Relaxed point defects in InAlSb2 (P-4m2)

Each is one defect in a periodic cell, named by the atoms that it adds and removes. Nearby atoms may have rearranged, and its site needn't be the most stable one. Unless it was free, the lattice is the bulk crystal's, which may come from another functional.

Be in place of one Al atom (Al23BeIn24Sb48, charge -1), relaxed in r2SCAN+rVV10:
96
Lattice="0 8.9519 12.6803 8.9519 -13.4279 0 8.9519 13.4279 0" pbc="T T T"
In 8.965 -9.014 0.048
In 4.474 -4.466 0.006
In 8.949 -4.486 0.001
In 13.43 -4.488 0.004
In 13.436 0.005 0.001
In 4.465 0.063 0.048
In 4.468 4.412 0.048
In 8.952 4.471 -0.001
In 13.434 4.473 0
In 8.955 8.959 0.005
In 8.965 -13.363 0.05
Sb 8.957 -6.722 1.683
Sb 4.465 -2.231 1.684
Sb 8.946 -2.243 1.686
Sb 13.43 -2.242 1.688
Sb 8.931 2.236 1.697
Sb 13.448 2.239 1.698
Sb 4.469 6.702 1.685
Sb 8.949 6.712 1.689
Sb 13.431 6.714 1.69
Sb 8.956 11.197 1.683
Sb 9.104 -11.189 1.802
Sb 4.323 2.237 1.802
Al 6.651 2.237 3.145
Al 15.727 2.24 3.147
Al 11.187 -6.777 3.192
Al 6.72 -6.719 3.175
Al 11.187 -2.253 3.172
Al 6.702 -2.231 3.171
Be 2.237 2.236 3.186
Al 11.189 2.239 3.167
Al 6.705 6.707 3.175
Al 11.189 6.727 3.176
Al 6.719 11.197 3.174
Al 11.185 11.25 3.195
Sb 2.239 0.144 4.539
Sb 2.238 4.33 4.543
Sb 11.191 -4.506 4.642
Sb 11.189 -0.006 4.646
Sb 11.191 8.979 4.646
Sb 6.714 -4.474 4.65
Sb 6.707 0.006 4.651
Sb 15.674 0.009 4.653
Sb 6.706 4.466 4.653
Sb 11.19 4.482 4.653
Sb 15.675 4.469 4.656
Sb 6.714 8.953 4.651
In 8.956 -4.478 6.344
In 4.414 0.011 6.293
In 8.943 -0.001 6.334
In 13.435 -0.001 6.335
In 0.062 4.469 6.302
In 4.415 4.465 6.297
In 8.941 4.472 6.339
In 13.437 4.473 6.341
In 4.472 8.948 6.346
In 8.955 8.958 6.347
In 13.426 8.958 6.347
In 9.014 13.44 6.296
Sb 8.959 -6.73 8.016
Sb 8.954 -2.238 8.03
Sb 4.478 2.234 8.017
Sb 8.952 2.233 8.03
Sb 13.426 2.232 8.03
Sb 4.469 6.693 8.013
Sb 8.946 6.712 8.032
Sb 13.433 6.714 8.033
Sb 4.473 11.19 8.031
Sb 8.957 11.211 8.016
Sb 13.424 11.212 8.015
Sb 8.947 15.662 8.019
Al 6.708 -2.232 9.51
Al 11.188 -2.238 9.526
Al 6.707 2.229 9.511
Al 11.188 2.229 9.518
Al 2.238 6.722 9.513
Al 6.699 6.716 9.513
Al 11.188 6.713 9.513
Al 15.677 6.719 9.516
Al 6.719 11.195 9.51
Al 11.19 11.193 9.508
Al 6.715 15.657 9.514
Al 11.189 15.67 9.499
Sb 6.734 -0.005 11.006
Sb 11.193 0 11.004
Sb 2.239 4.477 10.987
Sb 6.71 4.473 10.988
Sb 11.191 4.474 10.99
Sb 15.668 4.474 10.989
Sb 2.238 8.949 11.002
Sb 6.694 8.958 10.999
Sb 11.192 8.955 10.992
Sb 15.689 8.961 11.001
Sb 6.698 13.421 11.007
Sb 11.193 13.433 10.988
In 8.947 8.955 12.679

Be in place of one Al atom (Al23BeIn24Sb48, atomic moments summing to 0.5 μB), relaxed in r2SCAN+rVV10:
96
Lattice="0 8.9519 12.6803 8.9519 -13.4279 0 8.9519 13.4279 0" pbc="T T T"
In 8.957 -13.357 0.03
In 8.959 -9.017 0.027
In 4.462 0.068 0.034
In 4.464 4.409 0.034
Sb 8.953 -6.73 1.675
Sb 4.464 -2.226 1.679
Sb 8.943 -2.248 1.678
Sb 13.426 -2.246 1.683
Sb 8.925 2.234 1.694
Sb 13.447 2.239 1.694
Sb 4.466 6.698 1.68
Sb 8.947 6.715 1.684
Sb 13.428 6.717 1.685
Sb 8.95 11.203 1.674
Sb 9.1 -11.188 1.79
Sb 4.315 2.239 1.798
Al 6.644 2.237 3.136
Al 15.725 2.242 3.137
Al 11.183 -6.779 3.177
Al 6.718 -6.721 3.164
Al 11.182 -2.254 3.161
Al 6.701 -2.23 3.161
Be 2.23 2.237 3.152
Al 11.185 2.24 3.157
Al 6.703 6.706 3.163
Al 11.186 6.73 3.166
Al 6.714 11.201 3.163
Al 11.179 11.254 3.176
Sb 2.228 0.15 4.526
Sb 2.228 4.325 4.532
Sb 6.713 -4.476 4.638
Sb 11.187 -4.509 4.631
Sb 6.703 0.007 4.645
Sb 11.184 -0.007 4.638
Sb 15.668 0.012 4.648
Sb 6.7 4.466 4.647
Sb 11.185 4.482 4.646
Sb 15.67 4.468 4.65
Sb 6.711 8.953 4.639
Sb 11.187 8.984 4.635
In 8.952 -4.48 6.328
In 4.404 0.011 6.272
In 8.939 -0.002 6.322
In 13.428 -0.004 6.323
In 0.055 4.466 6.29
In 4.406 4.463 6.279
In 8.936 4.475 6.327
In 13.431 4.475 6.329
In 4.469 8.946 6.328
In 8.951 8.96 6.329
In 13.422 8.959 6.328
In 9.007 13.443 6.283
Sb 8.956 -6.73 8.011
Sb 8.95 -2.24 8.022
Sb 4.475 2.233 8.007
Sb 8.95 2.232 8.024
Sb 13.422 2.231 8.024
Sb 4.464 6.692 8.006
Sb 8.944 6.715 8.026
Sb 13.427 6.715 8.026
Sb 4.472 11.186 8.024
Sb 8.955 11.211 8.007
Sb 13.416 11.211 8.003
Sb 8.941 15.662 8.019
Al 6.701 -2.23 9.493
Al 11.185 -2.238 9.509
Al 6.703 2.229 9.498
Al 11.185 2.226 9.507
Al 2.235 6.724 9.505
Al 6.695 6.717 9.502
Al 11.184 6.715 9.505
Al 15.672 6.721 9.504
Al 6.717 11.193 9.498
Al 11.186 11.195 9.499
Al 6.708 15.657 9.509
Al 11.188 15.668 9.49
Sb 6.729 -0.006 10.997
Sb 11.19 -0.005 10.998
Sb 2.237 4.478 10.98
Sb 6.706 4.472 10.979
Sb 11.186 4.47 10.981
Sb 15.663 4.476 10.983
Sb 2.235 8.957 10.998
Sb 6.69 8.959 10.993
Sb 11.189 8.955 10.988
Sb 15.681 8.965 10.992
Sb 6.694 13.419 11.002
Sb 11.191 13.433 10.985
In 4.471 4.488 12.673
In 8.944 4.462 12.666
In 13.424 4.464 12.67
In 8.943 8.953 12.668
In 13.433 8.956 12.671
In 8.949 13.423 12.67
In 13.431 13.427 12.671
In 8.951 17.912 12.67

Sn in place of one Sb atom (Al24In24Sb47Sn, charge -1), relaxed in r2SCAN+rVV10:
96
Lattice="0 8.9519 12.6803 8.9519 -13.4279 0 8.9519 13.4279 0" pbc="T T T"
In 8.954 -9.031 0.049
In 4.475 -4.474 0.001
In 8.951 -4.473 0.011
In 13.429 -4.475 0.001
In 8.951 0.008 0.002
In 8.952 8.955 0.007
In 8.952 -13.345 0.05
Sn 8.952 -11.189 1.736
Sb 8.951 -6.719 1.664
Sb 4.468 -2.231 1.686
Sb 8.953 -2.227 1.689
Sb 13.436 -2.231 1.685
Sb 4.474 2.236 1.699
Sb 8.949 2.238 1.691
Sb 13.425 2.236 1.696
Sb 4.467 6.707 1.684
Sb 8.95 6.705 1.686
Sb 13.434 6.706 1.684
Sb 8.952 11.196 1.663
Al 15.683 2.239 3.15
Al 6.725 -6.717 3.168
Al 11.173 -6.721 3.168
Al 6.709 -2.231 3.17
Al 11.194 -2.234 3.17
Al 2.214 2.237 3.157
Al 6.712 2.24 3.163
Al 11.186 2.239 3.16
Al 6.707 6.713 3.168
Al 11.191 6.713 3.167
Al 6.729 11.199 3.168
Al 11.174 11.196 3.168
Sb 6.713 -4.473 4.644
Sb 11.191 -4.477 4.644
Sb 6.712 4.474 4.649
Sb 11.193 4.474 4.648
Sb 15.649 4.473 4.646
Sb 6.712 8.954 4.644
Sb 11.193 8.952 4.645
Sb 2.257 0.001 4.654
Sb 6.714 0.007 4.654
Sb 11.194 0.005 4.652
Sb 15.651 0.006 4.65
Sb 2.252 4.473 4.65
In 8.95 -8.955 6.314
In 8.952 -4.48 6.342
In 8.955 -0.008 6.347
In 13.434 -0.013 6.348
In 4.472 4.486 6.341
In 8.952 4.484 6.339
In 13.431 4.486 6.342
In 4.475 8.953 6.34
In 8.952 8.959 6.337
In 13.429 8.955 6.342
In 8.952 13.427 6.317
In 4.475 -0.013 6.351
Sb 8.951 -6.729 8.023
Sb 8.953 -2.246 8.039
Sb 4.475 2.241 8.019
Sb 8.952 2.242 8.028
Sb 13.428 2.24 8.017
Sb 4.484 6.713 8.028
Sb 8.95 6.72 8.031
Sb 13.415 6.716 8.029
Sb 4.466 11.182 8.037
Sb 8.95 11.197 8.026
Sb 13.436 11.182 8.04
Sb 8.95 15.663 8.015
Al 6.715 -2.247 9.533
Al 11.188 -2.244 9.533
Al 6.706 2.236 9.509
Al 11.196 2.236 9.51
Al 2.24 6.716 9.504
Al 6.711 6.726 9.519
Al 11.185 6.725 9.519
Al 15.659 6.714 9.502
Al 6.71 11.191 9.511
Al 11.189 11.191 9.511
Al 6.713 15.663 9.505
Al 11.186 15.664 9.504
Sb 6.739 0.009 10.986
Sb 11.166 0.01 10.99
Sb 2.236 4.475 10.982
Sb 6.718 4.479 10.987
Sb 11.186 4.479 10.987
Sb 15.669 4.474 10.983
Sb 2.211 8.935 10.991
Sb 15.694 8.93 10.99
Sb 6.71 8.96 11
Sb 11.193 8.959 10.998
Sb 6.71 13.429 10.992
Sb 11.196 13.43 10.99
In 4.452 8.969 12.676
In 13.451 8.965 12.672
In 4.456 13.413 12.675
In 8.953 13.423 12.678
In 13.45 13.413 12.672

Sn in place of one Sb atom (Al24In24Sb47Sn, charge +1), relaxed in r2SCAN+rVV10:
96
Lattice="0 8.9519 12.6803 8.9519 -13.4279 0 8.9519 13.4279 0" pbc="T T T"
In 4.472 -4.472 0.016
In 8.95 -4.529 0.025
In 13.424 -4.475 0.012
In 4.465 0.014 0.017
In 8.946 -0.013 0.016
In 13.423 0.007 0.007
In 4.475 4.469 0.012
In 13.425 4.469 0.004
In 8.948 9.014 0.011
Sb 8.95 -6.813 1.692
Sb 8.948 -2.269 1.709
Sb 4.471 -2.233 1.702
Sb 13.424 -2.235 1.701
Sb 4.491 2.242 1.719
Sb 8.949 2.241 1.701
Sb 13.404 2.237 1.707
Sb 4.472 6.71 1.701
Sb 8.946 6.74 1.688
Sb 13.423 6.707 1.694
Sb 8.947 11.281 1.691
Sn 8.949 -11.182 1.819
Al 6.707 -6.74 3.172
Al 11.184 -6.736 3.176
Al 6.703 -2.242 3.184
Al 11.188 -2.244 3.181
Al 6.722 2.246 3.182
Al 11.175 2.241 3.175
Al 15.639 2.243 3.173
Al 2.25 2.26 3.185
Al 6.712 6.727 3.172
Al 11.18 6.723 3.167
Al 6.71 11.222 3.175
Al 11.182 11.228 3.177
Sb 6.721 8.964 4.65
Sb 11.175 8.963 4.643
Sb 6.713 -4.493 4.651
Sb 11.184 -4.488 4.655
Sb 2.257 0.017 4.683
Sb 6.712 0.001 4.663
Sb 11.188 0.001 4.66
Sb 15.642 0.011 4.68
Sb 2.262 4.486 4.698
Sb 6.716 4.486 4.662
Sb 11.182 4.483 4.659
Sb 15.635 4.474 4.682
In 8.946 -4.48 6.34
In 8.95 -0.008 6.342
In 8.949 4.483 6.347
In 17.894 4.472 6.336
In 4.479 8.946 6.329
In 13.414 8.943 6.323
In 8.95 8.959 6.345
In 8.948 13.436 6.336
In 4.482 0.004 6.366
In 13.416 -0.003 6.362
In 4.493 4.494 6.372
In 13.405 4.483 6.363
Sb 8.945 -6.715 8.039
Sb 8.949 -2.245 8.04
Sb 8.95 2.232 8.04
Sb 8.946 6.714 8.045
Sb 13.404 6.721 8.047
Sb 4.479 11.178 8.032
Sb 8.946 11.193 8.04
Sb 13.413 11.169 8.025
Sb 8.947 15.67 8.046
Sb 4.479 2.24 8.057
Sb 13.42 2.241 8.052
Sb 4.49 6.728 8.057
Al 6.69 -2.245 9.493
Al 11.201 -2.245 9.5
Al 6.714 2.249 9.519
Al 11.182 2.247 9.516
Al 2.233 6.717 9.51
Al 6.718 6.725 9.538
Al 11.172 6.723 9.531
Al 15.652 6.711 9.503
Al 6.71 11.191 9.519
Al 11.18 11.193 9.516
Al 6.71 15.671 9.523
Al 11.181 15.677 9.525
Sb 6.704 -0.012 10.984
Sb 11.199 -0.006 10.987
Sb 2.235 4.491 11.007
Sb 6.72 4.473 11.016
Sb 11.179 4.472 11.013
Sb 15.663 4.488 11.007
Sb 15.656 8.95 10.989
Sb 2.236 8.957 10.995
Sb 6.712 8.96 11.015
Sb 11.179 8.955 11.009
Sb 6.709 13.433 11
Sb 11.189 13.431 10.996
In 8.951 -0.126 12.641
In 8.941 -4.337 12.654
In 8.95 13.439 12.678

Sn in place of one Sb atom (Al24In24Sb47Sn, atomic moments summing to 0.6 μB), relaxed in r2SCAN+rVV10:
96
Lattice="0 8.9519 12.6803 8.9519 -13.4279 0 8.9519 13.4279 0" pbc="T T T"
In 4.473 -4.473 0.007
In 8.95 -4.506 0.017
In 13.428 -4.476 0.006
In 4.46 0.016 0.008
In 8.948 -0.004 0.006
In 13.436 0.011 0.004
In 4.466 4.465 0.006
In 8.95 4.482 0
In 13.435 4.466 0.002
In 8.952 8.99 0.011
Sb 8.95 -6.773 1.681
Sb 8.953 -2.251 1.701
Sb 4.47 -2.232 1.691
Sb 13.432 -2.234 1.69
Sb 4.483 2.239 1.706
Sb 8.948 2.238 1.695
Sb 13.414 2.238 1.701
Sb 4.468 6.707 1.691
Sb 8.947 6.727 1.693
Sb 13.429 6.707 1.688
Sb 8.95 11.251 1.678
Sn 8.951 -11.188 1.783
Al 6.714 -6.731 3.174
Al 11.181 -6.729 3.176
Al 6.707 -2.234 3.177
Al 11.194 -2.236 3.177
Al 2.24 2.246 3.169
Al 6.716 2.241 3.172
Al 11.181 2.238 3.168
Al 15.656 2.239 3.163
Al 6.706 6.718 3.174
Al 11.188 6.715 3.172
Al 6.719 11.211 3.173
Al 11.181 11.212 3.174
Sb 6.714 -4.482 4.646
Sb 11.186 -4.481 4.648
Sb 6.718 8.96 4.645
Sb 11.185 8.958 4.643
Sb 2.257 0.009 4.668
Sb 6.713 0.006 4.66
Sb 11.191 0.005 4.659
Sb 15.647 0.008 4.666
Sb 2.255 4.476 4.672
Sb 6.714 4.477 4.657
Sb 11.187 4.474 4.654
Sb 15.642 4.469 4.663
In 8.949 -4.48 6.342
In 8.952 -0.007 6.347
In 8.95 4.482 6.346
In 17.898 4.47 6.325
In 4.478 8.949 6.335
In 13.422 8.948 6.337
In 8.951 8.958 6.341
In 8.95 13.432 6.324
In 4.476 -0.005 6.358
In 13.427 -0.008 6.354
In 4.479 4.489 6.352
In 13.418 4.484 6.352
Sb 8.949 -6.723 8.03
Sb 8.949 -2.245 8.042
Sb 4.476 2.243 8.033
Sb 8.951 2.234 8.034
Sb 13.424 2.241 8.032
Sb 4.487 6.718 8.04
Sb 8.946 6.716 8.039
Sb 13.408 6.715 8.041
Sb 4.474 11.179 8.031
Sb 8.948 11.196 8.03
Sb 13.423 11.176 8.033
Sb 8.948 15.665 8.027
Al 6.701 -2.247 9.514
Al 11.195 -2.242 9.513
Al 6.708 2.24 9.513
Al 11.19 2.238 9.514
Al 2.238 6.716 9.507
Al 6.713 6.723 9.531
Al 11.177 6.721 9.528
Al 15.657 6.711 9.504
Al 6.71 11.193 9.515
Al 11.183 11.193 9.514
Al 6.712 15.669 9.514
Al 11.183 15.67 9.513
Sb 6.72 -0.002 10.986
Sb 11.182 0 10.99
Sb 2.236 4.483 10.993
Sb 6.717 4.472 10.999
Sb 11.185 4.471 11
Sb 15.667 4.481 10.996
Sb 2.229 8.95 10.99
Sb 15.671 8.94 10.99
Sb 6.708 8.962 11.005
Sb 11.188 8.958 11.003
Sb 6.707 13.433 10.996
Sb 11.193 13.432 10.994
In 8.948 -4.359 12.676
In 8.951 -0.108 12.676
